Relaxed point defects in Be2GeSiAs4 (I-4)

Each is one defect in a periodic cell, named by the atoms that it adds and removes. Nearby atoms may have rearranged, and its site needn't be the most stable one. Unless it was free, the lattice is the bulk crystal's, which may come from another functional.

Se in place of one As atom (As23Be12Ge6SeSi6, charge -1, atomic moments summing to 0.9 μB), relaxed in r2SCAN:
48
Lattice="2.684 -8.0519 -5.372 2.684 8.0519 -5.372 8.0519 -2.684 5.372" pbc="T T T"
Be 5.381 -2.653 -8.123
Si 8.058 -0.112 -7.973
Be 5.327 2.66 -8.031
As 3.969 -3.799 -6.833
As 6.724 -1.531 -6.687
As 3.974 1.459 -6.719
Ge 5.36 -5.264 -5.451
Be 8.077 -2.704 -5.36
Ge 5.373 0.002 -5.355
Ge 10.736 0.005 -5.365
As 6.862 -3.972 -3.992
As 12.181 -3.973 -4.024
As 3.893 -1.385 -4.003
As 9.266 -1.378 -3.993
As 6.86 1.393 -4.011
As 3.901 3.982 -4.017
Se 3.867 -6.88 -3.873
Be 8.046 -5.373 -2.706
Si 5.38 -2.681 -2.698
Si 10.724 -2.682 -2.683
Be 2.699 0.013 -2.693
Be 8.052 0.002 -2.694
Si 5.386 2.691 -2.705
As 9.452 -9.501 -1.36
As 6.664 -6.586 -1.388
As 4.077 -4.174 -1.394
As 9.404 -4.149 -1.365
As 1.315 -1.198 -1.365
As 6.66 -1.199 -1.367
As 9.433 1.217 -1.378
As 4.071 1.251 -1.393
As 6.686 4.162 -1.377
Be 5.375 -5.372 -0.025
Be 10.738 -5.353 -0.031
Ge 2.691 -2.694 -0.018
Ge 8.039 -2.664 -0.002
Be 5.346 0.018 -0.025
Be 10.726 0.001 -0.008
Ge 8.043 2.678 -0.015
Be 10.707 5.34 -0.012
As 9.549 -6.669 1.367
As 6.581 -4.068 1.365
As 4.155 -1.3 1.372
As 9.519 -1.292 1.376
As 6.564 1.301 1.35
Si 8.064 -5.359 2.681
Be 5.39 -2.682 2.687
Si 8.05 0.033 2.669

Se in place of one As atom (As63Be32Ge16SeSi16, charge +1), relaxed in r2SCAN:
128
Lattice="10.7359 10.7359 0 -10.7359 10.7359 0 0 10.7359 10.7441" pbc="T T T"
Be -5.37 5.375 -0.001
Be -0.01 5.39 0.005
Ge -2.688 8.046 0.002
Ge 2.677 13.411 0.003
As -6.588 9.422 1.342
As -1.233 4.062 1.351
As -4.149 6.673 1.375
As 1.211 6.685 1.374
As -1.226 9.428 1.357
As 4.142 9.429 1.358
As -4.147 12.044 1.375
As 1.213 12.043 1.378
As 6.581 12.044 1.377
Se -9.454 12.052 1.373
As -6.586 14.807 1.378
As -1.227 14.796 1.358
As 4.142 14.793 1.358
As -4.149 17.413 1.381
As 1.212 17.407 1.377
As -1.231 20.16 1.367
Si 2.67 5.381 2.689
Be -5.365 8.056 2.691
Be -0.004 8.07 2.686
Be 5.363 8.064 2.681
Si -2.682 10.734 2.687
Si 2.679 10.733 2.685
Si 8.042 10.733 2.687
Be -5.361 13.421 2.683
Be -0.003 13.432 2.683
Be 5.362 13.43 2.685
Be 10.705 13.461 2.708
Si -2.687 16.097 2.689
Si 2.682 16.099 2.684
Si 8.047 16.104 2.696
Be -0.009 18.788 2.68
Si 2.732 21.414 2.737
As -1.373 6.833 4.005
As -3.994 9.271 3.999
As 1.374 9.271 4.003
As -6.738 12.201 4.013
As -1.375 12.2 4.004
As 3.993 12.194 4.005
As -9.361 14.644 4.006
As -4 14.635 4.002
As 1.375 14.636 4
As 6.738 14.636 4.002
As -6.741 17.565 4.006
As -1.375 17.56 4.007
As 3.994 17.561 4.005
As -3.998 20.003 4.002
As 1.353 20.003 4.007
As -1.37 22.927 4.001
Be -2.684 8.064 5.371
Be 2.682 8.062 5.369
Ge -0.007 10.728 5.366
Ge 5.36 10.726 5.369
Be -8.058 13.43 5.376
Be -2.685 13.428 5.369
Be 2.684 13.427 5.366
Be 8.053 13.433 5.367
Ge -5.373 16.095 5.372
Ge -0.004 16.09 5.368
Ge 5.369 16.1 5.372
Ge 10.72 16.098 5.378
Be -2.687 18.793 5.368
Be 2.691 18.792 5.371
Ge -0.009 21.47 5.384
Ge 5.37 21.454 5.381
As -1.47 9.364 6.749
As -3.908 12.114 6.731
As 1.459 12.107 6.725
As -6.836 14.725 6.748
As 3.897 14.731 6.743
As -9.276 17.478 6.728
As -3.911 17.478 6.73
As 1.452 17.479 6.727
As 6.828 17.483 6.731
As -6.836 20.094 6.749
As -1.472 20.09 6.749
As -3.908 22.841 6.725
As 1.457 22.851 6.734
As -1.469 14.726 6.75
As 3.896 20.094 6.753
As -1.471 25.46 6.753
Be 2.675 10.743 8.048
Si -0.004 13.408 8.048
Si 5.377 13.43 8.042
Be 2.691 16.125 8.049
Be -2.685 10.746 8.059
Be -8.056 16.112 8.055
Be -2.688 16.114 8.056
Be 8.049 16.118 8.055
Si -5.372 18.784 8.058
Si -0.003 18.787 8.06
Si 5.37 18.789 8.06
Si 10.726 18.782 8.053
Be -2.686 21.483 8.056
Be 2.681 21.484 8.058
Si -0.004 24.155 8.065
Si 5.364 24.152 8.06
As -1.307 11.96 9.382
As -4.06 14.883 9.376
As 1.286 14.898 9.366
As -6.679 17.319 9.372
As -1.316 17.324 9.371
As 4.058 17.327 9.372
As -9.422 20.242 9.374
As -4.056 20.245 9.375
As 1.31 20.249 9.377
As 6.68 20.254 9.38
As -6.663 22.675 9.355
As -1.312 22.686 9.373
As 4.054 22.692 9.374
As -4.055 25.618 9.378
As 1.313 25.616 9.377
As -1.31 28.056 9.375
Ge 2.756 13.491 10.66
Be 5.375 16.122 10.735
Ge 2.682 18.785 10.741
Ge 8.047 18.778 10.738
Be 10.712 21.45 10.725
Be -5.354 21.485 10.742
Be 0.001 21.481 10.742
Be 5.364 21.483 10.741
Ge -2.683 24.148 10.741
Ge 8.04 24.15 10.742
Be -0.001 26.843 10.74
Ge 2.675 29.504 10.742

Se in place of one As atom (As23Be12Ge6SeSi6, charge -1), loosely relaxed in HSE06:
48
Lattice="2.684 -8.0519 -5.372 2.684 8.0519 -5.372 8.0519 -2.684 5.372" pbc="T T T"
Be 5.355 -2.685 -8.072
Si 8.07 -0.04 -8.013
Be 5.327 2.695 -8.033
As 3.957 -3.853 -6.767
As 6.72 -1.478 -6.731
As 3.973 1.481 -6.723
Ge 5.419 -5.273 -5.382
Be 8.073 -2.657 -5.396
Ge 5.347 5.362 -5.37
Ge 5.364 0.017 -5.348
As 12.189 -3.978 -3.987
As 6.908 -3.91 -3.972
As 3.876 -1.376 -3.99
As 9.243 -1.369 -3.997
As 6.858 1.399 -3.996
As 3.873 3.981 -3.993
Se 3.838 -6.828 -3.945
Be 8.058 -5.352 -2.687
Si 5.371 -2.66 -2.687
Si 10.719 -2.67 -2.684
Be 2.675 0.014 -2.689
Be 8.047 0.009 -2.683
Si 5.361 2.687 -2.687
Si 10.727 2.695 -2.68
Be 8.05 5.364 -2.682
As 9.421 -9.516 -1.369
As 6.66 -6.551 -1.379
As 4.062 -4.157 -1.374
As 9.426 -4.152 -1.357
As 1.298 -1.191 -1.365
As 6.656 -1.181 -1.358
As 4.062 1.211 -1.385
As 9.413 1.222 -1.359
As 6.666 4.166 -1.37
Ge 8.051 -8.03 0.016
Be 5.363 -5.359 -0.012
Be 10.74 -5.347 -0.012
Ge 8.041 -2.667 0.003
Be 5.348 0.014 -0.013
Be 10.715 0.011 -0.006
Ge 8.021 2.684 0.02
Be 10.677 5.337 -0.022
As 9.548 -6.635 1.374
As 6.565 -4.062 1.374
As 4.157 -1.299 1.364
As 9.521 -1.287 1.378
As 6.537 1.293 1.382
Si 8.045 0.017 2.684

N in place of one Si atom (As24Be12Ge6NSi5, charge +1), loosely relaxed in r2SCAN:
48
Lattice="2.684 -8.0519 -5.372 2.684 8.0519 -5.372 8.0519 -2.684 5.372" pbc="T T T"
Be 5.387 -2.739 -8.021
As 4.007 1.46 -6.77
As 3.977 -3.933 -6.734
As 6.711 -1.417 -6.718
Ge 5.409 -5.347 -5.404
Be 7.987 -2.741 -5.436
Ge 10.717 -0.006 -5.369
Ge 5.328 0.048 -5.328
Be 2.751 2.629 -5.332
Be 7.995 2.73 -5.331
Ge 5.401 5.341 -5.331
As 9.25 -1.414 -4.051
As 3.924 -6.747 -4.048
As 6.826 -3.993 -3.989
As 12.19 -4.02 -4.036
As 3.898 -1.391 -4.01
As 6.689 1.523 -3.857
As 4.065 3.847 -3.859
Si 5.354 -8.035 -2.691
Be 2.706 -5.36 -2.718
Be 8.027 -5.373 -2.66
Si 5.372 -2.67 -2.691
Si 10.726 -2.701 -2.695
Be 2.751 0.031 -2.71
N 5.381 2.686 -2.689
Be 8.04 0.011 -2.644
As 4.211 1.372 -1.498
As 6.539 4.011 -1.512
As 9.375 -9.553 -1.359
As 9.422 -4.157 -1.363
As 4.061 -4.13 -1.376
As 6.698 -1.237 -1.355
As 6.626 -6.592 -1.316
As 1.349 -1.222 -1.331
As 9.485 1.219 -1.322
Be 5.437 0.065 -0.062
Be 10.729 -5.386 -0.014
Ge 8.07 -2.694 0.002
Ge 8.015 2.651 -0.035
As 4.149 -1.242 1.326
As 9.504 -6.679 1.368
As 6.608 -4.059 1.369
As 9.51 -1.324 1.386
As 6.584 1.302 1.394
Be 5.326 -2.709 2.612
Si 8.075 -5.353 2.694
Si 8.032 -0.034 2.691
Be 8.048 -2.698 5.355

N in place of one Si atom (As24Be12Ge6NSi5, charge -1), loosely relaxed in r2SCAN:
48
Lattice="2.684 -8.0519 -5.372 2.684 8.0519 -5.372 8.0519 -2.684 5.372" pbc="T T T"
Be 5.396 -2.71 -8.054
Si 8.049 -0.003 -8.057
As 4 -3.911 -6.726
As 6.724 -1.444 -6.716
As 4.019 1.458 -6.718
Ge 5.426 -5.384 -5.415
Be 2.694 -2.679 -5.374
Be 8.041 -2.733 -5.418
Ge 10.734 0.001 -5.358
Ge 5.418 0.06 -5.294
Be 2.754 2.71 -5.326
Be 8.021 2.679 -5.335
Ge 5.347 5.343 -5.31
As 3.924 -6.744 -4.02
As 6.821 -3.988 -3.989
As 12.192 -4.005 -4.025
As 3.921 -1.368 -3.997
As 9.258 -1.39 -4.022
As 6.783 1.485 -3.876
As 4.008 3.922 -3.868
Be 2.703 -5.367 -2.686
Be 8.049 -5.366 -2.676
Si 5.373 -2.673 -2.666
Si 10.75 -2.678 -2.701
Be 2.754 0.047 -2.674
Be 8.045 0.038 -2.684
N 5.39 2.707 -2.666
Be 8.007 5.331 -2.7
As 4.187 1.35 -1.458
As 6.564 4.049 -1.476
As 9.404 -9.524 -1.361
As 9.435 -4.132 -1.362
As 1.35 -1.209 -1.351
As 6.701 -1.21 -1.355
As 6.664 -6.592 -1.341
As 4.053 -4.132 -1.342
As 9.455 1.23 -1.341
Ge 7.997 2.7 -0.056
Ge 8.065 -2.674 0.014
Be 5.376 0.049 -0.041
As 9.519 -6.665 1.381
As 6.605 -4.06 1.375
As 4.153 -1.281 1.351
As 9.531 -1.298 1.381
As 6.589 1.307 1.376
Si 8.069 -5.352 2.705
Si 8.05 -0.003 2.694
Be 8.057 -2.692 5.36

N in place of one Si atom (As64Be32Ge16NSi15, atomic moments summing to 0.5 μB), loosely relaxed in r2SCAN:
128
Lattice="10.7359 10.7359 0 -10.7359 10.7359 0 0 10.7359 10.7441" pbc="T T T"
Be 0.003 5.381 -0.001
Be 5.372 5.378 -0.001
Ge 2.689 8.041 0.001
Be 5.373 10.75 0.001
Ge 2.682 18.782 -0.001
As -1.216 9.461 1.323
As 4.139 14.792 1.346
As -1.224 4.062 1.357
As -4.148 6.681 1.378
As 1.218 6.68 1.378
As -6.589 9.432 1.36
As 4.149 9.427 1.357
As -9.518 12.048 1.379
As 6.591 12.047 1.379
As -4.127 12.057 1.35
As 1.228 12.053 1.38
As -6.595 14.797 1.356
As -1.224 14.793 1.357
As -4.15 17.414 1.377
As 1.217 17.392 1.352
As -1.22 20.159 1.354
Be -0.001 2.7 2.686
Si -2.679 5.371 2.692
Si 2.683 5.368 2.689
Be -5.365 8.07 2.686
Be 0.005 8.079 2.677
Be 5.369 8.065 2.685
Si -2.678 10.743 2.673
Si 2.691 10.736 2.684
Be -5.373 13.439 2.686
Be 0.002 13.435 2.685
Be 5.377 13.429 2.691
Si -2.685 16.101 2.683
Si 2.688 16.102 2.679
Be -0.002 18.797 2.684
Si -2.679 21.467 2.684
Si 2.681 21.474 2.694
As -1.367 6.824 4.02
As -3.987 9.278 3.998
As 1.378 9.276 4
As -6.768 12.207 4.034
As -1.37 12.201 4.005
As 4 12.198 4.008
As -9.367 14.645 4.004
As -3.993 14.639 4.002
As 1.379 14.642 4
As 6.768 14.641 4.027
As -6.74 17.569 4.005
As -1.372 17.565 4.004
As 3.995 17.573 4.004
As -3.989 20.005 4
As 1.371 20.026 4.023
As -1.369 22.931 4.003
Be -2.682 8.062 5.372
Be 2.683 8.062 5.371
Ge -0.001 10.731 5.371
Be -2.682 13.432 5.371
Be 2.688 13.433 5.371
Ge -5.37 16.099 5.37
Ge -0.001 16.097 5.37
Ge 5.367 16.1 5.369
Be -2.681 18.798 5.37
Be 2.685 18.808 5.376
Ge -5.37 21.458 5.369
Ge -0.003 21.508 5.415
Ge 5.362 21.469 5.371
Be -2.636 24.144 5.405
Be 2.631 24.192 5.417
Ge -0.012 26.797 5.409
As -1.466 9.364 6.749
As -3.91 12.114 6.729
As 1.462 12.112 6.728
As 3.905 14.732 6.749
As -9.277 17.473 6.724
As -3.907 17.48 6.729
As 1.46 17.481 6.729
As 6.844 17.462 6.728
As -1.466 20.099 6.746
As -3.91 22.844 6.724
As -6.832 14.733 6.751
As -1.465 14.732 6.75
As -6.837 20.097 6.751
As 3.885 20.122 6.755
As -1.366 25.351 6.85
As 1.338 22.964 6.858
Be -2.635 21.531 8.033
Be 2.637 26.81 8.043
Si 0.002 8.047 8.053
Be -2.684 10.752 8.056
Be 2.683 10.75 8.058
Si 0.002 13.42 8.056
Be -2.683 16.119 8.058
Be 2.685 16.119 8.056
Si -5.367 18.787 8.058
Si 0.002 18.791 8.057
Si 5.37 18.79 8.055
Be 2.642 21.531 8.083
Si -5.362 24.157 8.056
N -0.005 24.151 8.063
Si 5.365 24.154 8.06
Be -2.644 26.811 8.067
As -1.175 22.808 9.245
As 1.198 25.491 9.268
As -1.306 11.956 9.372
As -4.057 14.884 9.378
As 1.313 14.884 9.377
As -6.698 17.308 9.373
As -1.306 17.327 9.373
As 4.065 17.322 9.371
As -9.425 20.247 9.376
As 1.318 20.245 9.382
As -4.036 20.269 9.374
As 6.681 20.253 9.378
As -6.673 22.694 9.371
As 4.06 22.692 9.382
As -4.052 25.62 9.378
As -1.308 28.059 9.372
Be 0.004 10.748 10.743
Ge -2.683 13.415 10.74
Ge 2.681 13.413 10.741
Be -5.371 16.117 10.742
Ge -2.683 18.788 10.74
Be -5.359 21.487 10.74
Be 0.036 21.542 10.699
Ge -2.637 24.153 10.694
Ge 2.649 24.156 10.707
Be -0.015 26.803 10.703
Ge -2.687 29.516 10.742

N in place of one Si atom (As24Be12Ge6NSi5, charge +1), relaxed in HSE06:
48
Lattice="2.684 -8.0519 -5.372 2.684 8.0519 -5.372 8.0519 -2.684 5.372" pbc="T T T"
Be 5.389 -2.735 -8.015
As 4.003 1.46 -6.772
As 3.975 -3.926 -6.734
As 6.716 -1.417 -6.713
Ge 5.407 -5.344 -5.408
Be 7.992 -2.744 -5.439
Ge 10.72 -0.009 -5.37
Ge 5.327 0.049 -5.328
Be 2.753 2.629 -5.332
Be 7.993 2.727 -5.328
Ge 5.403 5.342 -5.336
As 9.243 -1.411 -4.052
As 3.925 -6.747 -4.048
As 6.829 -3.992 -3.991
As 12.195 -4.023 -4.036
As 3.895 -1.39 -4.007
As 4.07 3.851 -3.856
As 6.682 1.523 -3.848
Si 5.358 -8.037 -2.693
Be 2.705 -5.361 -2.719
Be 8.021 -5.375 -2.658
Si 5.376 -2.668 -2.689
Si 10.726 -2.703 -2.703
Be 2.749 0.031 -2.709
N 5.376 2.688 -2.689
Be 8.044 0.015 -2.642
As 4.212 1.376 -1.501
As 6.539 4.001 -1.519
As 9.375 -9.555 -1.364
As 9.42 -4.159 -1.367
As 4.063 -4.135 -1.376
As 6.703 -1.231 -1.354
As 6.624 -6.593 -1.31
As 1.348 -1.22 -1.329
As 9.484 1.219 -1.316
Be 5.439 0.067 -0.062
Be 10.726 -5.383 -0.013
Ge 8.067 -2.698 0.002
Ge 8.013 2.654 -0.032
As 4.152 -1.241 1.321
As 9.505 -6.68 1.367
As 6.602 -4.063 1.373
As 9.515 -1.328 1.38
As 6.582 1.304 1.398
Be 5.322 -2.707 2.61
Si 8.075 -5.355 2.697
Si 8.038 -0.036 2.688
Be 8.046 -2.696 5.354

N in place of one Si atom (As24Be12Ge6NSi5, charge -1), loosely relaxed in HSE06:
48
Lattice="2.684 -8.0519 -5.372 2.684 8.0519 -5.372 8.0519 -2.684 5.372" pbc="T T T"
Be 5.395 -2.701 -8.051
Si 8.059 -0.018 -8.05
As 4.009 -3.905 -6.721
As 6.728 -1.453 -6.705
As 4.008 1.461 -6.73
Ge 5.422 -5.391 -5.414
Be 2.701 -2.673 -5.374
Be 8.051 -2.739 -5.418
Ge 10.73 -0.002 -5.366
Ge 5.418 0.074 -5.314
Be 2.755 2.71 -5.327
Be 8.01 2.677 -5.327
Ge 5.342 5.33 -5.308
As 3.933 -6.745 -4.004
As 6.828 -3.996 -3.996
As 12.197 -4.008 -4.038
As 9.253 -1.387 -4.018
As 3.924 -1.348 -4.003
As 6.788 1.467 -3.864
As 3.994 3.924 -3.86
Be 2.705 -5.362 -2.684
Be 8.047 -5.37 -2.673
Si 5.372 -2.673 -2.684
Si 10.75 -2.685 -2.709
Be 2.75 0.047 -2.668
Be 8.051 0.033 -2.667
N 5.386 2.702 -2.677
Be 7.999 5.333 -2.695
As 4.189 1.351 -1.463
As 6.555 4.042 -1.485
As 9.408 -9.526 -1.365
As 9.434 -4.135 -1.362
As 6.689 -1.212 -1.353
As 6.655 -6.586 -1.335
As 4.061 -4.127 -1.343
As 1.351 -1.21 -1.342
As 9.456 1.237 -1.332
Ge 7.993 2.706 -0.061
Ge 8.066 -2.673 0.015
Be 0.012 0.002 -0.009
Be 5.373 0.056 -0.041
As 4.157 -1.29 1.339
As 9.523 -6.666 1.373
As 6.594 -4.057 1.379
As 9.536 -1.296 1.384
As 6.59 1.31 1.376
Si 8.072 -5.352 2.704
Si 8.056 0.004 2.698

B in place of one Be atom (As64BBe31Ge16Si16, charge +1), relaxed in r2SCAN:
128
Lattice="10.7359 10.7359 0 -10.7359 10.7359 0 0 10.7359 10.7441" pbc="T T T"
B 0.001 0.007 0.001
Be -5.366 5.38 0.002
Be 0 5.388 0.001
Ge -2.682 8.047 0.003
Be 0.003 10.748 0
Be 5.362 10.746 0.001
Ge 2.68 13.413 0.002
Ge 8.057 13.409 0.034
Be 0.005 16.106 0.001
Ge 2.674 18.786 0.032
As -9.574 11.996 1.307
As -1.17 20.218 1.295
As -1.225 4.074 1.365
As -4.15 6.681 1.376
As 1.219 6.682 1.377
As -6.581 9.426 1.358
As -1.22 9.427 1.357
As 4.142 9.426 1.36
As -4.148 12.047 1.38
As 1.216 12.047 1.378
As 6.573 12.049 1.383
As -6.606 14.781 1.36
As -1.223 14.791 1.357
As 4.144 14.795 1.355
As -4.135 17.428 1.384
As 1.216 17.403 1.386
Si 2.681 5.369 2.685
Be -5.364 8.061 2.691
Be 0.001 8.068 2.685
Be 5.368 8.07 2.685
Si -2.68 10.734 2.684
Si 2.683 10.737 2.684
Si 8.063 10.767 2.678
Be -5.371 13.427 2.684
Be 0 13.432 2.686
Be 5.361 13.443 2.692
Be 10.711 13.423 2.669
Si -2.679 16.098 2.688
Si 2.69 16.097 2.694
Si 8.046 16.113 2.695
Be 0.025 18.813 2.671
Si 2.67 21.441 2.672
As -1.371 6.837 4.008
As -3.991 9.274 4
As 1.379 9.27 4.001
As -6.756 12.198 3.992
As -1.372 12.199 4.007
As 3.995 12.199 4.005
As -9.359 14.632 3.993
As -3.993 14.636 4.004
As 1.377 14.634 4.003
As 6.743 14.642 4.004
As -6.737 17.565 4.008
As -1.37 17.571 4.001
As 3.997 17.568 4.007
As -3.976 20.007 3.99
As 1.372 20.003 4.011
As -1.367 22.942 4.016
Be -2.687 8.064 5.37
Be 2.686 8.066 5.372
Ge 0 10.729 5.364
Ge 5.37 10.738 5.37
Be -8.053 13.429 5.37
Be -2.681 13.426 5.375
Be 2.693 13.435 5.371
Be 8.052 13.44 5.375
Ge -5.369 16.095 5.372
Ge 0.006 16.092 5.375
Ge 5.367 16.101 5.371
Ge 10.728 16.099 5.373
Be -2.677 18.799 5.372
Be 2.69 18.795 5.375
Ge -0.002 21.465 5.381
Ge 5.364 21.46 5.371
As -1.47 9.368 6.744
As -3.899 12.108 6.74
As 1.468 12.107 6.722
As -6.834 14.731 6.75
As 3.904 14.734 6.749
As -9.274 17.493 6.742
As -3.905 17.475 6.729
As 1.46 17.481 6.731
As 6.829 17.48 6.728
As -3.901 22.848 6.73
As 1.461 22.849 6.731
As -1.466 14.713 6.768
As -6.838 20.098 6.757
As -1.467 20.097 6.753
As 3.898 20.1 6.752
As -1.465 25.468 6.754
Si 5.378 13.427 8.05
Be 2.676 10.774 8.073
Si 0.033 13.408 8.071
Be -8.056 16.118 8.059
Be -2.678 16.115 8.061
Be 2.691 16.125 8.053
Be 8.046 16.115 8.054
Si -5.362 18.79 8.057
Si 0.003 18.79 8.061
Si 5.363 18.782 8.052
Si 10.708 18.799 8.069
Be -2.682 21.486 8.06
Be 2.682 21.487 8.06
Be 8.066 21.46 8.078
Si 5.367 24.149 8.058
Si -0.001 24.154 8.061
As -1.251 11.902 9.444
As -4.041 14.866 9.376
As 1.316 14.896 9.377
As -6.689 17.339 9.37
As -1.308 17.326 9.373
As 4.061 17.325 9.377
As -4.052 20.25 9.38
As -9.476 20.308 9.444
As 1.313 20.253 9.38
As 6.669 20.252 9.375
As -6.66 22.693 9.367
As -1.308 22.69 9.376
As 4.058 22.692 9.377
As -4.053 25.619 9.381
As 1.314 25.617 9.378
As -1.307 28.049 9.374
Ge 2.68 13.408 10.709
Be 5.372 16.116 10.742
Ge 2.682 18.784 10.743
Ge 8.057 18.788 10.714
Be -5.357 21.485 10.743
Ge -2.684 24.147 10.743

Sb in place of one Be atom (As24Be11Ge6SbSi6, charge +3), relaxed in r2SCAN:
48
Lattice="2.684 -8.0519 -5.372 2.684 8.0519 -5.372 8.0519 -2.684 5.372" pbc="T T T"
Be 5.358 -2.694 -8.074
Si 8.1 -0.058 -8.003
Sb 5.365 2.681 -8.043
As 3.992 -3.906 -6.76
As 6.728 -1.493 -6.744
As 3.803 1.259 -6.548
Ge 5.443 -5.302 -5.45
Be 8.058 -2.704 -5.398
Be 2.753 -2.633 -5.442
Ge 10.662 -0.083 -5.442
Ge 5.441 -0.066 -5.298
Be 8.111 2.62 -5.318
Ge 5.298 5.439 -5.284
As 4.07 -6.919 -4.203
As 6.856 -4 -3.994
As 12.198 -4.019 -4.021
As 3.898 -1.382 -3.982
As 9.238 -1.386 -3.999
As 6.84 1.383 -3.977
As 3.899 3.974 -3.986
Si 10.676 -2.763 -2.765
Be 8.064 -5.393 -2.704
Si 5.448 -2.619 -2.732
Be 2.701 0.022 -2.692
Be 8.06 0.004 -2.684
Si 5.381 2.692 -2.681
Be 8.038 5.357 -2.697
Si 10.663 2.732 -2.628
As 9.416 -9.516 -1.404
As 6.679 -6.58 -1.378
As 9.395 -4.153 -1.366
As 1.328 -1.206 -1.388
As 4.08 1.22 -1.382
As 9.399 1.222 -1.354
As 6.685 4.149 -1.374
As 6.703 -1.204 -1.345
As 4.243 -3.952 -1.162
Be 10.651 5.309 -0.079
Ge 8.062 -2.67 0.007
Be 5.375 0.013 -0.013
Be 10.67 0.052 0.048
Ge 8.023 2.684 -0.004
As 9.332 -6.505 1.178
As 6.592 -4.037 1.37
As 4.172 -1.292 1.375
As 9.504 -1.311 1.391
As 6.587 1.302 1.363
Si 8.043 0.009 2.672

Sb in place of one Be atom (As24Be11Ge6SbSi6, charge +1), loosely relaxed in r2SCAN:
48
Lattice="2.684 -8.0519 -5.372 2.684 8.0519 -5.372 8.0519 -2.684 5.372" pbc="T T T"
Be 5.359 -2.717 -8.126
Si 8.07 -0.019 -8.03
Sb 5.41 2.734 -7.839
As 4 -3.901 -6.771
As 6.709 -1.493 -6.789
As 3.657 1.163 -6.592
Ge 5.421 -5.313 -5.418
Be 2.729 -2.655 -5.445
Be 8.044 -2.701 -5.441
Ge 5.357 -0.061 -5.373
Ge 10.698 -0.042 -5.423
Be 8.155 2.639 -5.296
As 4.018 -6.866 -4.157
As 9.243 -1.405 -4.053
As 6.822 1.376 -4.051
As 3.912 3.963 -4.063
As 6.859 -3.966 -4.007
As 12.183 -4.015 -4.047
As 3.908 -1.397 -3.992
Si 10.613 -2.822 -2.772
Be 8.122 0.045 -2.751
Be 8.003 -5.412 -2.713
Si 5.494 -2.553 -2.704
Be 2.721 0.03 -2.702
Si 5.378 2.686 -2.733
As 9.427 -9.514 -1.388
As 6.644 -6.589 -1.374
As 9.336 -4.224 -1.38
As 1.369 -1.185 -1.37
As 6.785 -1.093 -1.386
As 4.091 1.241 -1.386
As 9.456 1.242 -1.415
As 6.679 4.145 -1.41
As 4.514 -3.748 -1.018
Ge 8.046 2.67 -0.051
Be 10.687 5.335 -0.065
Ge 8.057 -2.657 -0.012
Be 5.396 0.026 -0.031
Be 10.661 0.014 0.006
Ge 2.714 -2.587 0.075
As 9.398 -6.534 1.212
As 6.611 -4.04 1.399
As 4.197 -1.253 1.402
As 9.517 -1.29 1.391
As 6.588 1.316 1.354
Si 8.08 -5.298 2.722
Be 5.374 -2.678 2.671
Si 8.037 0.009 2.673

Sb in place of one Be atom (As24Be11Ge6SbSi6, charge -1), loosely relaxed in r2SCAN:
48
Lattice="2.684 -8.0519 -5.372 2.684 8.0519 -5.372 8.0519 -2.684 5.372" pbc="T T T"
Be 5.327 -2.724 -8.087
Si 8.041 -0.006 -8.012
As 6.678 -1.472 -6.76
As 3.911 1.408 -6.846
As 3.965 -3.93 -6.74
Ge 5.417 -5.385 -5.439
Be 8.022 -2.708 -5.432
Ge 5.288 0.019 -5.428
Ge 10.682 -0.041 -5.422
Be 8.124 2.598 -5.257
Ge 5.348 5.423 -5.228
As 4.007 -6.894 -4.145
As 3.869 -1.362 -4.055
As 9.234 -1.415 -4.059
As 6.833 -4.009 -4.026
As 12.151 -4.021 -4.021
As 6.797 1.339 -4.042
As 3.847 3.923 -4.021
Si 5.282 -2.755 -2.757
Be 8.001 -5.407 -2.722
Sb 3.256 -4.828 -2.663
Si 10.643 -2.744 -2.71
Be 2.701 0.004 -2.722
Be 8.098 0.014 -2.748
Si 5.364 2.66 -2.73
As 6.722 -1.172 -1.474
As 9.417 -9.533 -1.39
As 6.625 -6.565 -1.366
As 9.331 -4.194 -1.41
As 1.371 -1.226 -1.358
As 4.093 1.186 -1.41
As 9.43 1.211 -1.399
As 6.663 4.128 -1.406
As 4.737 -3.505 -0.585
Be 10.713 -5.33 -0.078
Be 10.716 -0.052 -0.064
Be 5.398 -0.033 -0.052
Be 10.68 5.296 -0.054
Ge 8.019 -2.666 -0.037
Ge 8.028 2.652 -0.03
As 9.385 -6.553 1.231
As 9.527 -1.314 1.348
As 6.638 -4.074 1.439
As 4.165 -1.243 1.447
As 6.56 1.282 1.351
Be 5.362 -2.696 2.667
Si 8.042 -0.019 2.654
Si 8.096 -5.343 2.752

Sb in place of one Be atom (As24Be11Ge6SbSi6, atomic moments summing to 0.4 μB), loosely relaxed in r2SCAN:
48
Lattice="2.684 -8.0519 -5.372 2.684 8.0519 -5.372 8.0519 -2.684 5.372" pbc="T T T"
Be 5.34 -2.723 -8.09
Si 8.06 -0.031 -8.034
As 6.7 -1.489 -6.768
As 3.971 -3.916 -6.746
As 3.833 1.33 -6.734
Ge 5.396 -5.362 -5.422
Be 8.029 -2.716 -5.427
Ge 5.337 -0.03 -5.392
Ge 10.672 -0.037 -5.448
Be 8.128 2.605 -5.298
Ge 5.352 5.453 -5.27
As 4.014 -6.946 -4.175
As 9.241 -1.405 -4.056
As 6.824 -3.99 -4.011
As 12.173 -4.024 -4.029
As 3.885 -1.389 -4.015
As 6.811 1.36 -4.038
As 3.875 3.949 -4.028
Be 8.009 -5.396 -2.717
Si 10.644 -2.769 -2.747
Si 5.445 -2.59 -2.709
Be 2.704 0.017 -2.713
Be 8.125 0.041 -2.749
Si 5.363 2.672 -2.721
Sb 3.009 -5.108 -2.577
As 9.411 -9.532 -1.399
As 6.626 -6.572 -1.392
As 9.353 -4.193 -1.392
As 1.349 -1.208 -1.387
As 6.777 -1.102 -1.413
As 4.083 1.206 -1.393
As 9.447 1.234 -1.398
As 6.671 4.135 -1.405
As 4.664 -3.573 -0.768
Be 10.737 -5.348 -0.059
Be 10.667 5.291 -0.084
Ge 8.037 -2.662 -0.019
Be 5.392 0 -0.033
Be 10.697 -0.008 -0.024
Ge 8.03 2.661 -0.032
As 9.362 -6.56 1.226
As 6.604 -4.063 1.402
As 4.186 -1.264 1.416
As 9.525 -1.298 1.363
As 6.572 1.298 1.362
Si 8.069 -5.32 2.721
Be 5.361 -2.699 2.66
Si 8.04 -0.008 2.665
